Relaxed structures: I4/mmm Ba2ZrS4(001) on P2/c ScTaO4(010)

1 cell of Ba2ZrS4(001) on 1 of ScTaO4(010), with [100] along [100]; the film is strained by +3.3% and −3.4% in the plane and +0.3% along its normal. The learned potential PET-MAD placed the film on the substrate, for up to three pairs of terminations. DFT then relaxed up to 6 Å on each side of the interface, with the rest of the substrate held and the rest of the film rigid, and the same atoms of each slab alone.

The interface (6 Ba, 32 O, 12 S, 8 Sc, 8 Ta and 3 Zr atoms), relaxed in r2SCAN+rVV10:
69
Lattice="4.8034 0 0 0.1299 5.1068 0 0 0 57.6" pbc="T T F"
O 3.561 0.28 6.552
O 1.292 2.287 6.552
Sc 4.893 3.837 7.162
Ta 2.425 1.281 7.639
O 3.543 2.829 8.172
O 1.44 4.843 8.176
O 3.469 0.292 9.325
O 1.389 2.269 9.323
Ta 2.499 3.831 9.784
Sc 0.033 1.276 10.543
O 3.742 3.024 10.94
O 1.253 4.637 10.941
O 3.681 0.482 12.217
O 1.187 2.072 12.217
Sc 0.097 3.83 12.573
Ta 2.434 1.277 13.398
O 3.522 2.881 13.806
O 1.476 4.779 13.806
O 3.458 0.328 15.003
O 1.411 2.226 15.003
Ta 2.499 3.83 15.412
Sc 0.032 1.277 16.236
O 3.746 3.035 16.592
O 1.252 4.625 16.592
O 3.681 0.482 17.893
O 1.187 2.072 17.893
Sc 0.097 3.83 18.248
Ta 2.434 1.277 19.073
O 3.522 2.881 19.482
O 1.476 4.779 19.482
O 3.458 0.328 20.679
O 1.411 2.226 20.679
Ta 2.499 3.83 21.087
Sc 0.032 1.277 21.912
O 3.746 3.035 22.267
O 1.252 4.625 22.267
O 3.678 0.481 23.568
O 1.188 2.074 23.567
Sc 4.899 3.832 23.915
Ta 2.432 1.279 24.74
O 3.515 2.88 25.125
O 1.48 4.784 25.124
O 3.492 0.341 26.379
O 1.372 2.216 26.378
Ta 2.497 3.833 26.742
Sc 4.833 1.279 27.58
O 3.614 2.964 27.948
O 1.378 4.702 27.946
S 4.824 1.276 30.155
Ba 2.49 3.834 30.357
S 2.421 1.28 32.698
Zr 4.823 1.282 32.726
S 4.887 3.834 32.706
Ba 2.487 3.834 34.943
S 4.822 1.28 35.278
S 2.485 3.834 38.016
Ba 4.824 1.281 38.351
S 2.426 1.28 40.599
Zr 2.484 3.834 40.6
S 4.886 3.836 40.599
Ba 4.824 1.281 42.848
S 2.485 3.833 43.183
S 4.822 1.28 45.921
Ba 2.487 3.834 46.256
S 2.42 1.271 48.478
Zr 4.822 1.281 48.539
S 4.894 3.83 48.514
Ba 2.492 3.831 50.645
S 4.82 1.277 51.075

The strained slab of I4/mmm Ba2ZrS4(001) alone (6 Ba, 12 S and 3 Zr atoms), relaxed in r2SCAN+rVV10:
21
Lattice="4.8034 0 0 0.1299 5.1068 0 0 0 34.56" pbc="T T F"
S 4.822 1.276 6.803
Ba 2.483 3.848 7.233
Zr 4.815 1.285 9.341
S 2.416 1.281 9.407
S 4.886 3.834 9.362
Ba 2.483 3.835 11.624
S 4.818 1.281 11.96
S 2.482 3.834 14.697
Ba 4.82 1.282 15.033
S 2.422 1.281 17.281
Zr 2.481 3.834 17.281
S 4.882 3.836 17.281
Ba 4.82 1.281 19.529
S 2.482 3.834 19.865
S 4.818 1.281 22.602
Ba 2.483 3.835 22.938
S 2.417 1.272 25.16
Zr 4.818 1.282 25.221
S 4.89 3.831 25.195
Ba 2.488 3.832 27.327
S 4.816 1.277 27.757
